Relaxed surfaces of Li3Pd2Tl4 (P-3m1)

Miller indices refer to the conventional cell with roughly a = 4.7 Å, c = 9.0 Å. A slab's termination, or an adsorbate's site, needn't be the most stable one. Unless it was free, the lattice is the bulk crystal's, which may come from another functional.

A (0001) slab (12 Li, 8 Pd and 16 Tl atoms), relaxed in r2SCAN:
36
Lattice="4.7078 0 0 0 8.1541 0 0 0 32.2373" pbc="T T F"
Li 0 0.01 7.482
Tl 0 2.822 8.149
Tl 2.354 6.674 8.249
Pd 2.354 1.266 9.374
Pd 0 5.465 9.435
Tl 2.354 4.011 10.006
Tl 0 0.011 10.245
Li 0 2.763 11.279
Li 2.354 6.733 11.29
Li 2.354 1.33 12.044
Li 0 5.454 12.122
Tl 2.354 4.073 13.099
Tl 0 0.013 13.225
Pd 0 2.751 14.161
Pd 2.354 6.775 14.189
Tl 2.354 1.367 15.082
Tl 0 5.434 15.083
Li 2.354 4.084 16.074
Li 0 8.147 16.163
Tl 0 2.71 17.155
Tl 2.354 6.797 17.154
Pd 0 5.456 18.049
Pd 2.354 1.326 18.077
Tl 2.354 4.064 19.012
Tl 0 0.004 19.138
Li 2.354 6.777 20.115
Li 0 2.747 20.193
Li 0 5.498 20.947
Li 2.354 1.314 20.958
Tl 2.354 4.066 21.992
Tl 0 0.066 22.231
Pd 2.354 6.766 22.802
Pd 0 2.811 22.863
Tl 0 5.557 23.989
Tl 2.354 1.255 24.089
Li 2.354 4.067 24.755

A (0001) slab (6 Li, 4 Pd and 8 Tl atoms), relaxed in r2SCAN with the first 8 atoms held:
18
Lattice="4.7078 0 0 -2.3539 4.0771 0 0 0 31.2195" pbc="T T F"
Li 2.354 1.359 12.099
Tl 0 0 13.169
Pd 0 2.718 14.102
Tl 2.354 1.359 15.101
Li 0 0 16.119
Tl 0 2.718 17.136
Pd 2.354 1.359 18.135
Tl 0 0 19.068
Li 0 0 7.41
Tl 0 2.718 8.231
Pd 2.354 1.359 9.268
Tl 0 0 10.179
Li 0 2.718 11.283
Li 0 2.718 20.066
Li 2.354 1.359 20.969
Tl 0 0 22.171
Pd 0 2.718 22.682
Tl 2.354 1.359 24.117

A (01-12) slab (12 Li, 8 Pd and 16 Tl atoms), relaxed in r2SCAN:
36
Lattice="4.7078 0 0 0 12.0844 0 0 0 26.026" pbc="T T F"
Tl 2.354 7.267 7.213
Li 0 5.366 7.437
Pd 0 8.499 8.142
Tl 2.354 10.327 8.167
Li 0 0.152 8.325
Tl 2.354 1.865 8.387
Pd 0 3.187 9.366
Tl 2.354 4.941 9.375
Li 0 6.532 9.954
Li 2.354 8.103 10.228
Tl 0 9.908 10.513
Pd 2.354 11.46 10.962
Tl 0 0.995 11.118
Li 2.354 2.688 11.337
Tl 0 4.384 11.897
Pd 2.354 6.041 12.156
Tl 0 7.636 12.549
Li 2.354 9.377 12.782
Li 0 10.96 13.244
Tl 2.354 0.617 13.477
Pd 0 2.213 13.87
Tl 2.354 3.869 14.129
Li 0 5.566 14.689
Tl 2.354 7.258 14.908
Pd 0 8.878 15.064
Tl 2.354 10.43 15.513
Li 0 0.15 15.798
Li 2.354 1.721 16.072
Tl 0 3.313 16.651
Pd 2.354 5.066 16.66
Tl 0 6.388 17.639
Li 2.354 8.101 17.701
Tl 0 10.011 17.859
Pd 2.354 11.839 17.884
Li 2.354 2.887 18.589
Tl 0 0.986 18.813

A (01-13) slab (15 Li, 10 Pd and 20 Tl atoms), relaxed in r2SCAN:
45
Lattice="4.7078 0 0 -2.3539 15.1375 0 0 0 24.0991" pbc="T T F"
Tl 2.359 1.708 6.923
Tl 0.006 10.166 6.897
Li 0.004 0.013 7.082
Tl 2.36 4.933 7.068
Tl 0.003 13.33 7.242
Li 0.005 6.472 7.314
Li 2.356 8.542 7.433
Pd 0.008 3.254 7.556
Pd 2.361 11.578 7.582
Tl 0.003 8.376 9.518
Li 2.351 3.227 9.567
Pd 2.355 6.716 9.621
Tl -0.003 1.477 9.664
Tl -0.002 5.006 9.691
Li -0.001 11.583 9.684
Tl 2.351 13.391 9.658
Li 2.356 10.011 9.764
Pd -0.003 14.979 9.794
Tl 2.354 1.591 12.001
Tl 2.352 4.93 12.024
Li 0 6.589 12.05
Pd 0 9.91 12.028
Li -0.001 13.33 11.965
Pd 0 3.268 12.072
Tl 2.355 8.248 12.075
Tl 2.353 11.586 12.098
Li 2.355 14.985 12.134
Li 2.352 3.166 14.336
Pd 2.357 13.336 14.305
Li 0.001 1.594 14.416
Tl 0.002 8.171 14.408
Tl 0.003 11.7 14.435
Tl 0.003 14.924 14.441
Pd 2.352 6.461 14.478
Li 2.357 9.95 14.532
Tl -0.003 4.801 14.581
Pd 2.347 1.599 16.517
Pd -0.008 9.923 16.543
Li 2.351 4.635 16.666
Li -0.005 6.705 16.785
Tl 2.351 14.985 16.857
Tl 2.348 8.245 17.031
Li -0.004 13.165 17.017
Tl -0.006 3.011 17.202
Tl 2.349 11.469 17.176

A (01-11) slab (18 Li, 12 Pd and 24 Tl atoms), relaxed in r2SCAN:
54
Lattice="4.7078 0 0 0 19.6127 0 0 0 25.524" pbc="T T F"
Li 0 0.255 7.342
Tl 0 11.502 7.574
Tl 2.354 1.792 7.795
Li 2.354 15.281 7.83
Li 0 5.319 7.881
Tl 2.354 7.171 8.19
Tl 0 17.063 8.322
Pd 0 2.735 9.101
Pd 2.354 12.656 9.08
Pd 0 8.233 9.35
Pd 2.354 18.207 9.363
Tl 0 14.209 9.524
Tl 2.354 4.408 9.635
Tl 2.354 9.92 9.673
Tl 0 0.107 10.14
Li 2.354 15.599 10.56
Li 0 5.82 10.653
Li 0 11.481 10.679
Li 2.354 1.71 10.815
Li 2.354 7.313 11.298
Li 0 17 11.344
Tl 0 3.167 11.842
Tl 2.354 12.881 11.797
Tl 0 8.837 12.043
Tl 2.354 18.641 12.143
Pd 0 14.448 12.484
Pd 2.354 4.701 12.564
Pd 0 0.443 13.04
Pd 2.354 10.191 12.96
Tl 2.354 15.863 13.381
Tl 0 6.054 13.481
Tl 2.354 2.01 13.727
Tl 0 11.725 13.682
Li 2.354 7.578 14.226
Li 0 17.504 14.18
Li 2.354 13.182 14.709
Li 0 3.411 14.845
Li 0 9.072 14.871
Li 2.354 18.906 14.964
Tl 0 14.784 15.384
Tl 2.354 4.972 15.851
Tl 2.354 10.484 15.889
Tl 0 0.682 16
Pd 0 6.659 16.174
Pd 2.354 16.297 16.161
Pd 2.354 2.236 16.444
Pd 0 12.157 16.423
Tl 0 17.441 17.202
Tl 2.354 7.721 17.334
Li 0 9.573 17.643
Tl 2.354 13.099 17.729
Li 2.354 19.223 17.694
Tl 0 3.39 17.95
Li 0 14.637 18.182
